Relaxed structures: R-3c Al2O3(0001) on R-3c Ga2O3(0001)

1 cell of Al2O3(0001) on 1 of Ga2O3(0001), with [11-20] along [1-210]; the film is strained by +5.0% and +5.0% in the plane and −2.1% along its normal. The learned potential PET-MAD placed the film on the substrate, for up to three pairs of terminations. DFT then relaxed up to 6 Å on each side of the interface, with the rest of the substrate held and the rest of the film rigid, and the same atoms of each slab alone.

The interface (16 Al, 16 Ga and 48 O atoms), relaxed in r2SCAN+rVV10:
80
Lattice="4.9855 0 0 -2.4927 4.3175 0 0 0 46.08" pbc="T T F"
Ga 0 2.878 6.615
O 1.554 0.06 6.75
O 1.766 2.94 6.749
O 4.155 1.317 6.751
Ga 2.492 1.438 7.639
Ga 4.985 0 7.992
O 3.268 0.106 8.989
O 0.952 1.434 8.99
O 3.258 2.776 8.989
Ga -0.001 2.879 9.846
Ga 2.493 1.44 10.408
O -0.756 1.568 11.239
O 1.513 2.878 11.239
O -0.756 4.188 11.239
Ga 0 0 12.064
Ga 0 2.878 12.652
O 3.473 0 13.476
O 0.756 1.31 13.476
O -1.736 3.008 13.476
Ga 2.493 1.439 14.301
Ga 0 0 14.889
O 1.736 0.129 15.713
O 4.005 1.439 15.713
O 1.736 2.749 15.713
Ga 0 2.878 16.537
Ga 2.493 1.439 17.126
O 0.758 1.566 17.948
O -1.514 2.877 17.948
O 0.756 4.191 17.949
Ga 2.493 4.317 18.766
Ga 0.001 2.878 19.355
O -0.75 1.312 20.178
O 1.731 3.013 20.18
O -0.981 4.31 20.179
Ga 2.493 1.439 20.973
Ga 0.001 0.001 21.605
O 3.241 0.157 22.409
O 1.01 1.433 22.409
O 3.23 2.729 22.409
Ga 0.001 2.878 23.189
Al 2.494 1.44 23.758
O -0.776 1.545 24.577
O 1.546 2.874 24.576
O -0.765 4.219 24.576
Al 0.002 0.001 25.374
Al 0.002 2.879 25.882
O 0.755 1.315 26.687
O -1.73 3.009 26.686
O 0.981 4.314 26.687
Al 2.495 1.44 27.475
Al 0.002 0.001 28.013
O 1.738 0.126 28.801
O 4.011 1.442 28.802
O 1.737 2.751 28.801
Al 0.003 2.88 29.593
Al 2.495 1.44 30.123
O 0.762 1.567 30.915
O -1.514 2.878 30.916
O 0.76 4.192 30.913
Al 0.002 0.001 31.706
Al 0.002 2.879 32.236
O 1.518 0.002 33.027
O -0.756 1.312 33.027
O 1.738 3.005 33.027
Al 2.495 1.44 33.819
Al 0.003 0.001 34.348
O 3.255 0.128 35.14
O 0.979 1.439 35.141
O 3.252 2.753 35.139
Al 0.002 2.879 35.949
Al 2.495 1.44 36.422
O -0.784 1.553 37.282
O 1.545 2.863 37.282
O -0.752 4.223 37.283
Al 0.003 0.001 38.278
Al 0.003 2.879 38.563
O 0.771 1.399 39.359
Al 2.496 1.438 39.448
O -1.663 2.954 39.36
O 0.901 4.284 39.361

The strained slab of R-3c Al2O3(0001) alone (16 Al and 24 O atoms), relaxed in r2SCAN+rVV10:
40
Lattice="4.9855 0 0 -2.4927 4.3175 0 0 0 28" pbc="T T F"
Al 2.496 1.441 6.589
O -0.766 1.481 6.613
O 1.599 2.913 6.613
O -0.824 4.245 6.613
Al 0.003 0.001 7.397
Al 0.003 2.88 7.678
O 3.448 0.02 8.689
O 0.79 1.326 8.688
O 3.25 2.975 8.688
Al 2.496 1.44 9.557
Al 0.003 0.002 10.013
O 1.739 0.127 10.832
O 4.012 1.442 10.832
O 1.737 2.752 10.832
Al 0.004 2.88 11.623
Al 2.496 1.441 12.153
O 0.763 1.567 12.945
O -1.513 2.879 12.946
O 0.76 4.193 12.944
Al 0.003 0.001 13.736
Al 0.003 2.88 14.266
O 1.519 0.003 15.058
O -0.755 1.313 15.057
O 1.739 3.005 15.057
Al 2.496 1.441 15.849
Al 0.003 0.002 16.379
O 3.255 0.128 17.171
O 0.98 1.44 17.171
O 3.253 2.754 17.169
Al 0.003 2.88 17.98
Al 2.496 1.441 18.453
O -0.783 1.554 19.313
O 1.545 2.863 19.312
O -0.751 4.224 19.314
Al 0.003 0.001 20.308
Al 0.004 2.88 20.593
O 0.772 1.399 21.39
O -1.663 2.954 21.39
O 0.902 4.284 21.391
Al 2.497 1.439 21.479
